Relaxed crystal structures

NaFe3(SO4)2(OH)6 (R-3m), relaxed in r2SCAN:
{"group": "R-3m", "cell": {"a": 7.328, "c": 16.449}, "sites": [["Na", "3a", 0, 0, 0], ["Fe", "9d", 0.5, 0, 0.5], ["H", "18h", 0.1365, 0.8635, 0.5556], ["S", "6c", 0, 0, 0.3138], ["O", "6c", 0, 0, 0.4032], ["O", "18h", 0.1104, 0.8896, 0.7159], ["O", "18h", 0.1252, 0.8748, 0.1327]]}

FeSO4 (Cmcm), relaxed in PBEsol:
{"group": "Cmcm", "cell": {"a": 5.385, "b": 8.015, "c": 6.17}, "sites": [["Fe", "4a", 0, 0, 0], ["S", "4c", 0, 0.3499, 0.25], ["O", "8f", 0, 0.2483, 0.0511], ["O", "8g", 0.2266, 0.461, 0.25]]}

Na2Fe(SO4)2 (C2/c), relaxed in r2SCAN:
{"group": "C2/c", "cell": {"a": 9.954, "b": 8.192, "c": 8.721, "beta": 118.3}, "sites": [["Fe", "4e", 0, 0.9129, 0.25], ["Na", "8f", 0.1359, 0.461, 0.4365], ["S", "8f", 0.1869, 0.2025, 0.179], ["O", "8f", 0.1308, 0.0999, 0.0203], ["O", "8f", 0.156, 0.1168, 0.3088], ["O", "8f", 0.3547, 0.2195, 0.2528], ["O", "8f", 0.1109, 0.3629, 0.1409]]}

Na6Fe(SO4)(OH)6 (R3), relaxed in r2SCAN:
{"group": "R3", "cell": {"a": 8.205, "c": 17.844}, "sites": [["Fe", "3a", 0, 0, 0], ["S", "3a", 0, 0, 0.2584], ["O", "3a", 0, 0, 0.3406], ["O", "9b", 0.8036, 0.9173, 0.2298], ["O", "9b", 0.8017, 0.8063, 0.0704], ["O", "9b", 0.2265, 0.1286, 0.9253], ["H", "9b", 0.7896, 0.8865, 0.1066], ["H", "9b", 0.3142, 0.2592, 0.9355], ["Na", "9b", 0.3806, 0.1563, 0.1768], ["Na", "9b", 0.6398, 0.7197, 0.3291]]}

FeSO4 (I41/amd), relaxed in r2SCAN:
{"group": "I4_1/amd", "origin": 2, "cell": {"a": 6.741, "c": 5.672}, "sites": [["Fe", "4a", 0, 0.75, 0.125], ["S", "4b", 0, 0.25, 0.375], ["O", "16h", 0, 0.0776, 0.213]]}

Na2Fe(SO4)2·2H2O (P-1), relaxed in r2SCAN:
{"group": "P-1", "cell": {"a": 5.726, "b": 7.063, "c": 5.442, "alpha": 98.54, "beta": 106.46, "gamma": 108.39}, "sites": [["Fe", "1a", 0, 0, 0], ["Na", "2i", 0.2943, 0.7563, 0.6554], ["S", "2i", 0.3346, 0.239, 0.6595], ["O", "2i", 0.3265, 0.1312, 0.8768], ["O", "2i", 0.2543, 0.0777, 0.4075], ["O", "2i", 0.1697, 0.3606, 0.6391], ["O", "2i", 0.6138, 0.3717, 0.7174], ["O", "2i", 0.9534, 0.2779, 0.0692], ["H", "2i", 0.8368, 0.3065, 0.9204], ["H", "2i", 0.1219, 0.3951, 0.1407]]}

Na2Fe(SO4)2 (P-1), relaxed in r2SCAN:
{"group": "P-1", "cell": {"a": 8.236, "b": 4.902, "c": 8.563, "alpha": 89.85, "beta": 89.89, "gamma": 90.24}, "sites": [["Na", "2i", 0.3372, 0.4853, 0.8347], ["Na", "2i", 0.3411, 0.0047, 0.3331], ["Fe", "1a", 0, 0, 0], ["Fe", "1g", 0, 0.5, 0.5], ["S", "2i", 0.2117, 0.008, 0.6676], ["S", "2i", 0.2126, 0.4848, 0.1659], ["O", "2i", 0.1345, 0.2806, 0.6588], ["O", "2i", 0.1466, 0.3349, 0.0284], ["O", "2i", 0.1495, 0.3622, 0.312], ["O", "2i", 0.1639, 0.8721, 0.8156], ["O", "2i", 0.167, 0.8368, 0.532], ["O", "2i", 0.1698, 0.7763, 0.1534], ["O", "2i", 0.3892, 0.0513, 0.6665], ["O", "2i", 0.3909, 0.4544, 0.1641]]}

Na2Fe(SO4)2 (C2), relaxed in r2SCAN:
{"group": "C2", "cell": {"a": 5.756, "b": 9.38, "c": 6.423, "beta": 112.13}, "sites": [["Fe", "2a", 0, 0.425, 0], ["Na", "2b", 0, 0.0793, 0.5], ["Na", "2b", 0, 0.7155, 0.5], ["S", "2a", 0, 0.123, 0], ["S", "2b", 0, 0.3935, 0.5], ["O", "4c", 0.8332, 0.2218, 0.8269], ["O", "4c", 0.8551, 0.0334, 0.0972], ["O", "4c", 0.2151, 0.3058, 0.6337], ["O", "4c", 0.0734, 0.4897, 0.3477]]}

Li2Fe(SO4)2 (C2), relaxed in r2SCAN:
{"group": "C2", "cell": {"a": 5.399, "b": 9.324, "c": 6.312, "beta": 115.84}, "sites": [["Fe", "2a", 0, 0.425, 0], ["Li", "2b", 0, 0.0816, 0.5], ["Li", "2b", 0, 0.7083, 0.5], ["S", "2a", 0, 0.127, 0], ["S", "2b", 0, 0.38, 0.5], ["O", "4c", 0.7944, 0.2253, 0.8277], ["O", "4c", 0.8787, 0.0372, 0.1237], ["O", "4c", 0.2352, 0.2885, 0.642], ["O", "4c", 0.0797, 0.4795, 0.3527]]}
